Relaxed point defects in Bi28Mo2O47 (P1)

Each is one defect in a periodic cell, named by the atoms that it adds and removes. Nearby atoms may have rearranged, and its site needn't be the most stable one. Unless it was free, the lattice is the bulk crystal's, which may come from another functional.

Sb in place of one Mo atom (Bi28MoO47Sb, charge +1), loosely relaxed in r2SCAN:
77
Lattice="8.7545 0.0035 0.0219 -0.0072 8.8003 0.0361 -0.0052 0.0336 17.2681" pbc="T T T"
Bi 3.532 1.896 0.029
Bi 7.145 3.528 0.069
O 3.997 5.933 1.219
O 2.435 3.141 1.311
O 8.32 1.707 1.363
O 1.082 7.587 1.362
O 5.427 3.107 1.474
O 8.284 4.61 1.479
O 6.746 7.557 1.512
O 3.935 0.385 1.619
Bi 0.776 2.697 2.772
Bi 4.359 4.402 2.752
Bi 7.85 6.301 2.829
Bi 2.658 7.979 2.854
Bi 5.968 0.905 3.049
O 1.605 0.843 3.667
O 6.105 5.319 3.688
O 1.602 5.293 3.832
O 7.729 2.06 4.415
O 5.019 2.529 4.428
O 7.14 8.199 4.493
O 4.5 8.653 4.454
Mo 1.746 5.246 5.594
Bi 8.575 0.455 5.711
Bi 6.583 3.455 5.706
Bi 3.561 1.474 5.833
Bi 5.573 7.232 5.833
O 2.02 3.571 6.125
O 3.097 6.276 6.097
O 0.225 5.835 6.272
O 7.659 2.007 7.088
O 5.024 2.582 7.122
O 7.17 8.158 7.25
O 4.543 8.703 7.188
O 1.91 1.057 7.931
O 6.078 5.423 7.924
Bi 6.138 0.986 8.462
Bi 0.754 2.717 8.671
Bi 4.346 4.43 8.683
Bi 7.865 6.356 8.729
Bi 2.749 7.991 8.699
O 8.264 1.535 9.998
O 3.946 0.193 10.073
O 5.369 3.188 10.054
O 3.962 6.089 10.102
O 1.02 7.594 10.078
O 2.242 3.28 10.211
O 8.25 4.641 10.205
O 6.934 7.609 10.271
Bi 8.699 8.723 11.449
Bi 3.436 1.925 11.471
Bi 6.995 3.606 11.538
Bi 5.076 7.144 11.528
Bi 1.642 5.144 11.65
O 1.619 0.925 12.278
O 6.014 5.335 12.344
O 2.834 3.752 12.981
O 0.159 4.22 13.022
O 3.233 6.402 13.033
O 0.472 7.139 13.009
O 5.081 1.332 13.257
Sb 6.765 0.664 13.795
Bi 4.197 4.853 14.324
Bi 2.18 7.862 14.325
Bi 1.145 2.814 14.493
Bi 7.892 5.89 14.537
O 6.474 7.872 14.82
O 7.644 1.894 14.932
O 3.335 6.433 15.695
O 0.679 6.949 15.696
O 2.859 3.776 15.778
O 0.208 4.263 15.845
O 1.759 0.98 16.441
O 6.321 5.464 16.445
Bi 1.857 5.353 17.109
Bi 5.237 7.143 17.218
Bi 8.74 8.829 17.32

Sb in place of one Mo atom (Bi28MoO47Sb, atomic moments summing to 0.8 μB), loosely relaxed in r2SCAN:
77
Lattice="8.7545 0.0035 0.0219 -0.0072 8.8003 0.0361 -0.0052 0.0336 17.2681" pbc="T T T"
Bi 7.143 3.531 0.048
O 3.977 5.941 1.24
O 2.445 3.134 1.293
O 1.088 7.584 1.347
O 8.318 1.702 1.371
O 8.315 4.628 1.449
O 5.426 3.105 1.457
O 6.77 7.553 1.48
O 3.938 0.381 1.582
Bi 4.36 4.395 2.736
Bi 0.79 2.698 2.753
Bi 7.863 6.301 2.805
Bi 2.677 7.977 2.828
Bi 5.994 0.912 3.032
O 1.617 0.846 3.639
O 6.114 5.317 3.654
O 1.638 5.326 3.751
O 7.739 2.065 4.389
O 5.042 2.516 4.415
O 4.518 8.646 4.426
O 7.162 8.216 4.47
Mo 1.771 5.247 5.514
Bi 8.602 0.474 5.685
Bi 6.594 3.461 5.698
Bi 3.592 1.463 5.83
Bi 5.591 7.244 5.815
O 2.042 3.56 5.998
O 3.121 6.268 6.044
O 0.242 5.825 6.177
O 7.689 2.022 7.065
O 5.035 2.599 7.098
O 7.223 8.166 7.218
O 4.59 8.705 7.17
O 6.077 5.401 7.844
O 1.943 1.066 7.91
Bi 6.209 0.975 8.468
Bi 0.814 2.739 8.675
Bi 4.376 4.413 8.665
Bi 7.859 6.346 8.689
Bi 2.748 7.994 8.719
O 8.292 1.581 9.925
O 5.461 3.201 9.981
O 1.008 7.579 10.04
O 3.915 0.179 10.127
O 3.956 6.06 10.098
O 6.791 7.581 10.075
O 8.284 4.675 10.215
O 2.255 3.187 10.288
Bi 8.719 8.747 11.448
Bi 7.031 3.611 11.51
Bi 5.11 7.131 11.47
Bi 3.451 1.911 11.578
Bi 1.635 5.17 11.686
O 1.706 0.891 12.314
O 6.05 5.334 12.317
O 2.788 3.737 13.013
O 0.119 4.197 13.011
O 3.294 6.381 13.038
O 0.581 7.023 13.037
Sb 6.442 0.777 14
O 4.624 1.375 14.03
Bi 4.2 4.8 14.339
Bi 2.229 7.856 14.325
Bi 1.098 2.795 14.511
Bi 7.904 5.944 14.529
O 6.485 7.9 14.975
O 7.512 1.955 15.074
O 3.349 6.398 15.699
O 0.686 6.972 15.732
O 2.818 3.764 15.771
O 0.195 4.298 15.83
O 1.738 1.007 16.431
O 6.268 5.432 16.448
Bi 1.835 5.354 17.119
Bi 3.536 1.929 17.246
Bi 5.222 7.139 17.202
Bi 8.728 8.82 17.298

Sn in place of one Bi atom (Bi27Mo2O47Sn, charge -1), loosely relaxed in r2SCAN:
77
Lattice="8.7545 0.0035 0.0219 -0.0072 8.8003 0.0361 -0.0052 0.0336 17.2681" pbc="T T T"
Bi 5.165 7.121 0.045
Bi 7.052 3.544 0.108
Bi 8.731 8.79 0.078
O 2.411 3.109 1.227
O 3.927 5.947 1.319
O 8.301 1.671 1.419
O 8.287 4.639 1.446
O 0.989 7.605 1.472
O 3.905 0.352 1.607
O 6.689 7.558 1.598
O 5.572 3.147 1.691
Bi 0.816 2.707 2.727
Bi 4.34 4.386 2.827
Bi 7.826 6.304 2.865
Bi 2.651 7.991 2.876
Bi 5.994 0.941 3.039
O 1.673 0.912 3.687
O 1.623 5.321 3.766
O 6.031 5.385 3.754
O 7.682 2.063 4.42
O 4.979 2.522 4.465
O 7.158 8.182 4.476
O 4.511 8.653 4.466
Mo 1.692 5.224 5.53
Bi 8.565 0.493 5.72
Bi 3.564 1.44 5.842
Bi 6.55 3.449 5.772
Bi 5.585 7.243 5.815
O 2.047 3.552 6.011
O 0.102 5.696 6.134
O 2.96 6.316 6.107
O 7.658 2.019 7.101
O 4.985 2.573 7.155
O 7.178 8.183 7.195
O 4.557 8.677 7.211
O 1.747 0.979 7.882
O 6.114 5.341 7.891
Bi 6.12 0.899 8.509
Bi 0.76 2.733 8.65
Bi 4.323 4.422 8.697
Bi 7.854 6.337 8.698
Bi 2.673 7.973 8.74
O 3.898 0.269 10.025
O 8.28 1.658 10.006
O 6.709 7.6 9.986
O 2.374 3.187 10.084
O 5.374 3.235 10.072
O 3.893 6.078 10.12
O 8.29 4.743 10.205
O 1.087 7.532 10.204
Bi 3.449 1.956 11.45
Bi 7.041 3.626 11.487
Bi 5.122 7.144 11.474
Bi 8.713 8.817 11.521
Bi 1.665 5.384 11.74
O 1.669 1.011 12.325
O 6.076 5.377 12.32
O 5.851 1.113 12.491
O 2.826 3.781 13.033
O 0.155 4.292 13.092
O 3.28 6.439 13.08
O 0.634 6.975 13.085
Mo 6.448 0.747 14.111
Bi 1.19 2.854 14.446
Bi 4.203 4.893 14.384
Bi 7.955 5.873 14.527
Bi 2.199 7.872 14.473
O 6.193 7.902 14.757
O 7.59 1.868 14.87
O 2.79 3.84 15.736
O 0.168 4.291 15.83
O 3.326 6.45 15.761
O 0.647 6.986 15.765
O 1.755 0.894 16.471
O 6.196 5.429 16.544
Bi 1.81 5.234 17.18
Sn 3.507 1.807 17.273

Sn in place of one Bi atom (Bi27Mo2O47Sn, charge +1), loosely relaxed in r2SCAN:
77
Lattice="8.7545 0.0035 0.0219 -0.0072 8.8003 0.0361 -0.0052 0.0336 17.2681" pbc="T T T"
Bi 5.261 7.088 0.044
Sn 3.589 1.931 0.083
Bi 7.141 3.548 0.053
O 5.314 3.086 1.232
O 1.249 7.451 1.247
O 3.964 6 1.314
O 4.024 0.336 1.39
O 2.561 3.069 1.4
O 8.313 4.65 1.387
O 8.368 1.655 1.452
O 6.776 7.528 1.566
Bi 4.343 4.298 2.707
Bi 0.868 2.662 2.795
Bi 2.814 7.972 2.766
Bi 7.873 6.242 2.866
Bi 6.17 0.84 3.051
O 1.716 0.832 3.58
O 6.171 5.196 3.614
O 1.855 5.345 3.737
O 7.753 1.963 4.395
O 5.082 2.509 4.363
O 7.22 8.131 4.424
O 4.588 8.633 4.414
Mo 1.85 5.263 5.508
Bi 8.648 0.391 5.723
Bi 6.636 3.415 5.679
Bi 3.643 1.438 5.774
Bi 5.607 7.192 5.832
O 1.859 3.555 5.993
O 0.387 6.069 6.071
O 3.297 6.074 6.148
O 7.738 1.974 7.067
O 5.068 2.574 7.052
O 4.572 8.657 7.146
O 7.224 8.144 7.182
O 1.863 0.986 7.815
O 6.129 5.354 7.821
Bi 6.23 0.916 8.46
Bi 0.821 2.675 8.608
Bi 4.396 4.395 8.631
Bi 7.886 6.306 8.699
Bi 2.727 7.955 8.691
O 8.304 1.522 9.882
O 3.915 0.224 10.03
O 5.459 3.188 9.981
O 3.967 6.095 10.026
O 6.784 7.59 9.986
O 1.036 7.54 10.11
O 2.324 3.101 10.192
O 8.287 4.734 10.28
Bi 3.467 1.86 11.44
Bi 5.119 7.123 11.433
Bi 8.713 8.772 11.43
Bi 7.007 3.601 11.506
Bi 1.61 5.253 11.682
O 1.736 0.864 12.261
O 6.003 5.314 12.305
O 3.297 6.468 12.963
O 0.593 6.87 13.003
O 2.821 3.772 13.109
O 0.147 4.188 13.056
O 4.34 0.445 14.044
O 5.903 2.867 14.337
Bi 4.273 4.921 14.347
Bi 2.187 7.835 14.285
Bi 1.388 2.807 14.515
Bi 8.019 5.755 14.457
Mo 5.396 1.366 15.085
O 6.76 0.408 15.566
O 0.298 4.269 15.733
O 3.255 6.422 15.708
O 3.044 3.566 15.806
O 0.609 6.93 15.767
O 1.897 1.059 16.493
O 6.249 5.383 16.476
Bi 1.788 5.494 17.162
Bi 0.142 0.043 17.265

Sn in place of one Bi atom (Bi27Mo2O47Sn, atomic moments summing to 0.8 μB), loosely relaxed in r2SCAN:
77
Lattice="8.7545 0.0035 0.0219 -0.0072 8.8003 0.0361 -0.0052 0.0336 17.2681" pbc="T T T"
Sn 3.61 1.863 0.019
Bi 5.24 7.086 0.041
O 1.25 7.456 1.248
O 5.371 3.065 1.29
O 3.958 5.977 1.322
O 4.027 0.287 1.4
O 2.601 3 1.366
O 8.289 4.633 1.386
O 8.363 1.614 1.459
O 6.763 7.521 1.595
Bi 4.344 4.273 2.701
Bi 0.894 2.642 2.751
Bi 2.804 7.942 2.768
Bi 7.871 6.212 2.858
Bi 6.176 0.822 3.031
O 1.722 0.818 3.586
O 6.154 5.196 3.633
O 1.826 5.32 3.741
O 7.763 1.984 4.389
O 5.082 2.497 4.376
O 7.233 8.142 4.436
O 4.599 8.623 4.421
Mo 1.848 5.238 5.51
Bi 8.653 0.42 5.715
Bi 6.629 3.415 5.675
Bi 3.655 1.425 5.779
Bi 5.625 7.197 5.838
O 1.886 3.53 5.996
O 0.377 6.017 6.09
O 3.288 6.075 6.133
O 7.74 1.987 7.067
O 5.068 2.572 7.063
O 7.238 8.157 7.182
O 4.58 8.648 7.161
O 1.875 0.985 7.831
O 6.128 5.366 7.839
Bi 6.253 0.923 8.469
Bi 0.844 2.678 8.639
Bi 4.403 4.392 8.663
Bi 7.892 6.304 8.716
Bi 2.74 7.965 8.714
O 8.309 1.515 9.88
O 5.478 3.185 9.997
O 6.797 7.603 9.995
O 3.926 0.212 10.068
O 3.978 6.096 10.051
O 1.042 7.547 10.122
O 2.361 3.088 10.182
O 8.285 4.733 10.274
Bi 8.711 8.766 11.449
Bi 3.478 1.863 11.493
Bi 7.02 3.609 11.536
Bi 5.117 7.143 11.458
Bi 1.632 5.308 11.701
O 1.719 0.884 12.261
O 6.007 5.327 12.306
O 3.299 6.517 12.946
O 0.582 6.894 12.98
O 2.838 3.798 13.081
O 0.16 4.219 13.053
O 4.166 0.557 13.999
O 5.819 2.925 14.195
Bi 4.311 4.899 14.349
Bi 2.251 7.912 14.293
Bi 1.399 2.822 14.502
Bi 8.025 5.779 14.458
Mo 5.399 1.399 15.066
O 6.703 0.344 15.577
O 0.282 4.264 15.72
O 3.281 6.484 15.733
O 3.01 3.638 15.783
O 0.604 6.908 15.787
O 1.843 1.063 16.459
O 6.207 5.354 16.464
Bi 1.802 5.49 17.12
Bi 7.109 3.556 17.294
Bi 0.106 8.817 17.279

Zr in place of one Bi atom (Bi27Mo2O47Zr, charge -1), loosely relaxed in r2SCAN:
77
Lattice="8.7545 0.0035 0.0219 -0.0072 8.8003 0.0361 -0.0052 0.0336 17.2681" pbc="T T T"
Zr 3.31 2.028 0.142
Bi 8.742 8.802 0.083
O 5.008 3.21 0.944
O 8.324 5.005 1.083
O 1.074 7.482 1.312
O 3.864 0.498 1.433
O 2.222 3.121 1.353
O 3.932 6.33 1.554
O 6.783 7.755 1.631
O 8.342 1.411 1.728
Bi 4.345 4.459 2.598
Bi 2.79 7.992 2.734
Bi 7.917 6.299 2.752
Bi 0.721 2.695 2.931
Bi 6.226 0.767 2.994
O 6.241 5.073 3.388
O 1.845 1.109 3.775
O 1.867 5.424 3.768
O 4.921 2.625 4.437
O 4.518 8.614 4.395
O 7.654 2.018 4.478
O 7.176 8.205 4.483
Mo 1.841 5.261 5.534
Bi 3.528 1.459 5.633
Bi 6.494 3.447 5.709
Bi 8.572 0.477 5.858
O 1.867 3.53 5.933
Bi 5.58 7.247 5.883
O 0.367 6.006 6.136
O 3.268 6.07 6.216
O 7.628 2.045 7.128
O 4.979 2.59 7.139
O 7.159 8.185 7.227
O 4.537 8.675 7.158
O 1.626 0.929 7.872
O 6.062 5.476 7.874
Bi 6.011 1.018 8.477
Bi 0.738 2.733 8.708
Bi 4.332 4.458 8.695
Bi 2.648 8.017 8.731
Bi 7.841 6.364 8.752
O 3.898 0.328 9.961
O 5.447 3.223 9.984
O 8.289 1.684 10.112
O 2.387 3.167 10.102
O 6.786 7.576 10.118
O 8.238 4.65 10.157
O 3.965 6.059 10.203
O 1.035 7.638 10.188
Bi 3.467 1.959 11.475
Bi 7.067 3.591 11.526
Bi 5.153 7.124 11.568
Bi 8.715 8.818 11.567
Bi 1.739 5.343 11.755
O 1.726 0.983 12.317
O 6.177 5.407 12.373
O 2.759 3.747 12.974
O 0.124 4.206 12.993
O 3.327 6.434 13.01
O 0.704 6.962 13.082
O 4.725 1.24 13.946
O 7.736 1.602 14.375
Bi 1.237 2.77 14.353
Bi 2.302 7.782 14.417
Bi 4.305 4.714 14.53
Bi 7.929 5.857 14.473
Mo 6.155 0.905 14.887
O 6.491 7.878 15.14
O 0.274 4.249 15.704
O 3.469 6.389 15.7
O 3.06 3.423 15.805
O 0.673 6.954 15.82
O 6.131 4.981 15.978
O 1.789 0.995 16.59
Bi 6.877 3.284 17.016
Bi 5.202 7.36 17.108
Bi 1.452 5.39 17.264

Zr in place of one Bi atom (Bi27Mo2O47Zr, charge +1), loosely relaxed in r2SCAN:
77
Lattice="8.7545 0.0035 0.0219 -0.0072 8.8003 0.0361 -0.0052 0.0336 17.2681" pbc="T T T"
Bi 3.569 1.875 0.066
Bi 7.153 3.528 0.07
Bi 5.152 7.037 0.087
Bi 0.032 8.773 0.063
O 5.421 3.083 1.4
O 3.972 5.824 1.388
O 1.105 7.517 1.407
O 3.963 0.168 1.521
O 8.399 1.643 1.458
O 8.34 4.597 1.462
O 2.636 3.113 1.609
O 6.674 7.58 1.68
Zr 4.427 4.255 2.665
Bi 0.823 2.706 2.813
Bi 7.81 6.236 2.913
Bi 2.659 7.958 2.876
Bi 6.098 0.704 2.97
O 5.991 5.218 3.504
O 1.693 0.899 3.668
O 2.656 4.947 3.812
O 4.722 2.853 4.337
O 7.511 1.972 4.421
O 7.157 8.093 4.423
O 4.56 8.768 4.474
O 0.363 5.837 5.376
Mo 1.985 5.173 5.465
Bi 3.514 1.511 5.741
Bi 6.467 3.465 5.653
Bi 8.504 0.484 5.755
Bi 5.515 7.27 5.91
O 1.934 3.607 6.265
O 3.039 6.256 6.365
O 4.987 2.562 7.033
O 7.621 2.066 7.084
O 7.115 8.197 7.162
O 4.474 8.71 7.188
O 1.71 1.013 7.861
O 6.042 5.457 7.865
Bi 6.056 1.025 8.471
Bi 0.702 2.738 8.652
Bi 4.303 4.481 8.693
Bi 2.632 8.029 8.731
Bi 7.826 6.353 8.757
O 5.413 3.203 9.948
O 3.867 0.309 10.012
O 8.22 1.628 10.003
O 3.878 6.071 10.144
O 6.737 7.581 10.052
O 2.25 3.244 10.175
O 0.958 7.586 10.153
O 8.231 4.791 10.273
Bi 3.383 1.949 11.444
Bi 6.975 3.593 11.501
Bi 5.096 7.117 11.509
Bi 8.644 8.819 11.502
Bi 1.599 5.292 11.697
O 1.657 0.941 12.315
O 5.963 5.313 12.35
O 2.754 3.805 13.08
O 0.077 4.229 13.061
O 3.308 6.426 13.073
O 0.628 6.956 13.093
O 5.359 1.887 13.348
Bi 4.223 4.843 14.347
Bi 2.215 7.839 14.38
O 6.049 7.923 14.434
Mo 6.24 0.88 14.493
Bi 1.214 2.82 14.466
Bi 7.954 5.862 14.485
O 7.769 1.54 15.102
O 2.853 3.724 15.844
O 0.222 4.316 15.766
O 3.316 6.404 15.762
O 0.674 6.964 15.776
O 1.764 0.976 16.507
O 6.269 5.409 16.551
Bi 1.794 5.366 17.12

Zr in place of one Bi atom (Bi27Mo2O47Zr, atomic moments summing to 0.9 μB), loosely relaxed in r2SCAN:
77
Lattice="8.7545 0.0035 0.0219 -0.0072 8.8003 0.0361 -0.0052 0.0336 17.2681" pbc="T T T"
Zr 3.324 2.049 0.137
O 5.099 3.195 0.967
O 8.299 4.913 1.134
O 3.939 0.34 1.179
O 1.075 7.535 1.281
O 2.341 3.055 1.467
O 3.946 6.199 1.478
O 6.787 7.655 1.559
O 8.291 1.517 1.7
Bi 4.359 4.374 2.646
Bi 2.802 8.031 2.686
Bi 7.892 6.293 2.784
Bi 6.285 0.805 3.048
Bi 0.75 2.68 2.957
O 6.225 5.112 3.445
O 1.844 1.013 3.673
O 2.017 5.521 3.756
O 5.039 2.555 4.407
O 7.231 8.144 4.434
O 4.535 8.607 4.414
O 7.702 1.947 4.479
Mo 1.899 5.367 5.522
Bi 3.625 1.422 5.693
Bi 6.583 3.411 5.729
Bi 8.635 0.379 5.865
O 1.631 3.661 5.907
Bi 5.593 7.209 5.898
O 0.563 6.374 6.083
O 3.419 5.92 6.268
O 7.69 2.004 7.137
O 5.053 2.557 7.094
O 4.545 8.668 7.137
O 7.192 8.162 7.223
O 1.733 0.92 7.869
O 6.09 5.437 7.86
Bi 6.159 1.025 8.519
Bi 0.81 2.69 8.711
Bi 4.387 4.422 8.692
Bi 2.707 7.962 8.745
Bi 7.89 6.318 8.763
O 5.551 3.164 9.925
O 8.269 1.573 9.991
O 3.913 0.235 10.064
O 3.981 6.042 10.135
O 1.035 7.547 10.14
O 6.858 7.558 10.111
O 2.33 3.08 10.242
O 8.301 4.675 10.239
Bi 3.499 1.829 11.541
Bi 7.066 3.569 11.541
Bi 8.692 8.739 11.512
Bi 5.149 7.093 11.552
Bi 1.695 5.242 11.721
O 1.75 0.855 12.328
O 6.088 5.299 12.38
O 0.148 4.177 12.994
O 3.368 6.402 13.016
O 0.71 6.889 13.023
O 2.789 3.751 13.135
O 4.309 0.36 13.635
Bi 2.407 7.9 14.271
Bi 1.283 2.833 14.433
Bi 7.991 5.978 14.408
O 7.068 8.321 14.432
Bi 4.3 4.772 14.506
Mo 5.852 0.827 14.592
O 6.028 2.571 15.038
O 0.308 4.344 15.688
O 3.327 6.39 15.741
O 3.047 3.408 15.79
O 0.525 7.009 15.902
O 6.127 5.412 16.329
O 1.742 1.096 16.607
Bi 7.015 3.648 17.134
Bi 1.514 5.567 17.204
Bi 5.143 7.249 17.238
Bi 8.702 0.079 17.271

W in place of one Bi atom (Bi27Mo2O47W, charge +1), loosely relaxed in r2SCAN:
77
Lattice="8.7545 0.0035 0.0219 -0.0072 8.8003 0.0361 -0.0052 0.0336 17.2681" pbc="T T T"
O 8.315 5.087 0.963
O 0.337 1.837 1.172
O 5.385 3.374 1.34
O 4.017 0.036 1.441
O 1.158 7.484 1.362
O 6.862 7.872 1.575
O 3.984 5.812 2.208
O 3.007 3.297 2.516
W 4.625 4.215 2.729
Bi 7.942 6.343 2.701
Bi 2.722 7.918 2.905
Bi 6.126 0.676 2.981
Bi 0.951 2.69 2.988
O 6.253 5.01 3.426
O 1.639 0.863 3.794
O 1.414 5.58 3.856
O 4.588 0.025 4.388
O 7.505 1.998 4.449
O 4.765 3.199 4.405
O 7.195 8.123 4.383
Mo 1.732 5.269 5.565
Bi 8.52 0.503 5.742
Bi 6.575 3.562 5.708
Bi 3.505 1.557 5.83
O 1.792 3.5 5.793
Bi 5.515 7.279 5.91
O 3.229 6.08 6.06
O 0.374 5.922 6.468
O 5.061 2.594 6.999
O 7.692 2.101 7.12
O 7.103 8.245 7.165
O 4.447 8.701 7.16
O 1.89 1.086 7.725
O 5.995 5.539 7.78
Bi 6.181 1.065 8.504
Bi 0.777 2.782 8.617
Bi 4.306 4.481 8.648
Bi 7.8 6.41 8.744
Bi 2.664 8.028 8.663
O 8.276 1.599 9.869
O 5.487 3.258 9.882
O 3.85 0.23 10.035
O 2.386 3.147 10.086
O 8.253 4.673 10.127
O 3.908 6.076 10.09
O 0.951 7.657 10.064
O 6.706 7.691 10.065
Bi 3.444 1.923 11.447
Bi 7.016 3.652 11.461
Bi 5.063 7.171 11.472
Bi 8.675 8.815 11.479
Bi 1.649 5.331 11.691
O 1.683 0.996 12.254
O 6.135 5.426 12.285
O 2.701 3.679 12.948
O 0.589 6.994 12.922
O 0.089 4.25 12.989
O 3.274 6.326 12.993
O 4.477 0.467 13.806
Bi 1.206 2.808 14.278
Bi 2.273 7.838 14.308
Bi 4.231 4.785 14.431
Bi 7.849 5.921 14.401
Mo 5.603 0.626 15.15
O 6.831 1.894 15.247
O 6.585 7.802 15.442
O 2.768 3.661 15.665
O 0.17 4.251 15.71
O 3.442 6.431 15.71
O 0.707 6.868 15.729
O 6.123 4.991 15.948
O 2.009 0.644 16.213
Bi 1.594 5.393 17.042
Bi 7.227 3.592 17.089
Bi 0.184 0.061 17.238
Bi 3.615 1.74 17.152
Bi 5.225 7.266 17.191

W in place of one Bi atom (Bi27Mo2O47W, charge -1), loosely relaxed in r2SCAN:
77
Lattice="8.7545 0.0035 0.0219 -0.0072 8.8003 0.0361 -0.0052 0.0336 17.2681" pbc="T T T"
Bi 4.99 7.138 0.158
O 8.26 1.622 1.304
O 0.986 7.575 1.345
O 8.074 4.72 1.454
O 4.001 8.781 1.72
O 5.377 3.34 1.774
O 4.085 5.8 1.798
O 6.619 7.619 1.824
O 2.803 3.587 2.731
Bi 5.849 0.666 2.871
Bi 0.512 2.636 2.887
W 4.43 4.329 2.898
Bi 7.758 6.254 2.947
Bi 2.487 7.958 2.91
O 1.511 0.904 3.695
O 5.98 5.29 3.768
O 7.59 2.086 4.38
O 4.819 3.009 4.441
O 4.431 0.04 4.48
O 7.043 8.186 4.489
O 3.334 5.445 4.611
O 0.637 4.317 5.031
O 1.167 7.1 5.514
Mo 1.843 5.473 5.601
Bi 6.574 3.545 5.714
Bi 8.514 0.49 5.751
Bi 3.546 1.568 5.82
Bi 5.522 7.332 5.912
O 7.637 2.092 7.146
O 5.044 2.565 7.07
O 4.414 8.771 7.149
O 7.12 8.18 7.182
O 2.217 5.117 7.278
O 1.813 1.025 7.796
O 6.04 5.49 7.859
Bi 6.166 1.117 8.565
Bi 0.786 2.782 8.7
Bi 7.876 6.344 8.744
Bi 2.668 8.037 8.711
Bi 4.373 4.413 8.782
O 8.265 1.622 9.957
O 5.573 3.092 9.961
O 3.882 0.219 10.058
O 8.295 4.612 10.056
O 6.813 7.503 10.12
O 0.963 7.619 10.06
O 2.347 3.136 10.194
O 3.96 5.956 10.259
Bi 7.157 3.522 11.476
Bi 8.694 8.725 11.545
Bi 3.428 1.866 11.56
Bi 5.174 7.077 11.57
Bi 1.851 5.282 11.817
O 6.21 5.308 12.335
O 1.681 0.891 12.389
O 5.853 1.079 12.386
O 2.992 3.745 12.965
O 0.264 4.224 13.031
O 0.545 6.954 13.011
O 3.324 6.404 13.184
Mo 6.354 0.78 14.064
Bi 7.917 5.791 14.286
O 6.638 7.834 14.288
O 7.692 1.857 14.466
Bi 1.198 2.723 14.543
Bi 4.207 4.835 14.506
Bi 2.178 7.977 14.593
O 2.565 4.09 15.667
Bi 4.427 1.471 15.784
O 0.567 6.78 15.768
O -0.001 4.091 15.939
O 1.268 0.789 16.041
O 3.252 6.578 16.072
O 5.999 5.411 16.534
Bi 1.545 5.374 17.09
Bi 6.958 3.623 17.246
Bi 8.51 8.749 17.282

W in place of one Bi atom (Bi27Mo2O47W, atomic moments summing to 0.7 μB), loosely relaxed in r2SCAN:
77
Lattice="8.7545 0.0035 0.0219 -0.0072 8.8003 0.0361 -0.0052 0.0336 17.2681" pbc="T T T"
Bi 5.05 7.057 0.104
O 8.493 1.72 1.224
O 1.147 7.585 1.282
O 8.128 4.752 1.356
O 6.711 7.631 1.721
O 5.44 3.33 1.77
O 4.12 5.781 1.758
O 4.074 8.777 1.751
O 2.841 3.559 2.658
Bi 5.915 0.641 2.85
Bi 0.604 2.671 2.905
W 4.464 4.316 2.873
Bi 7.79 6.253 2.896
Bi 2.549 7.959 2.913
O 1.555 0.912 3.698
O 6.016 5.297 3.72
O 7.606 2.067 4.374
O 4.826 3.031 4.426
O 7.091 8.128 4.446
O 4.514 0.074 4.485
O 3.345 5.44 4.554
O 0.598 4.439 4.972
Mo 1.876 5.494 5.58
O 1.3 7.158 5.604
Bi 8.531 0.483 5.718
Bi 6.6 3.536 5.687
Bi 3.568 1.574 5.801
Bi 5.528 7.327 5.884
O 5.068 2.556 7.045
O 7.657 2.084 7.131
O 4.398 8.751 7.146
O 2.252 5.022 7.228
O 7.108 8.193 7.152
O 1.818 1.075 7.81
O 6.034 5.493 7.853
Bi 6.153 1.083 8.507
Bi 0.738 2.802 8.663
Bi 7.852 6.35 8.748
Bi 2.619 8.05 8.678
Bi 4.369 4.411 8.75
O 3.86 0.19 10.035
O 8.25 1.647 9.952
O 5.516 3.084 9.984
O 8.248 4.637 10.089
O 6.756 7.523 10.091
O 0.919 7.642 10.064
O 2.285 3.211 10.201
O 3.908 5.931 10.256
Bi 3.416 1.882 11.486
Bi 7.088 3.543 11.478
Bi 5.123 7.09 11.529
Bi 8.661 8.78 11.524
Bi 1.815 5.207 11.728
O 1.682 0.891 12.347
O 6.167 5.336 12.329
O 5.612 1.082 12.77
O 2.871 3.67 12.969
O 0.174 4.284 13.023
O 0.517 7.061 13.047
O 3.273 6.32 13.137
Bi 7.875 5.86 14.306
Mo 6.111 0.776 14.433
Bi 2.183 7.872 14.435
Bi 1.121 2.77 14.455
Bi 4.175 4.804 14.499
O 6.381 7.819 14.682
O 7.531 1.729 14.891
O 2.528 3.987 15.626
O 0.644 6.798 15.707
O 8.725 4.169 15.893
O 3.316 6.475 15.948
O 1.589 0.828 16.01
Bi 4.22 1.481 16.31
O 5.985 5.312 16.467
Bi 1.564 5.359 17.049
Bi -0.001 0.036 17.183
Bi 7.015 3.582 17.227
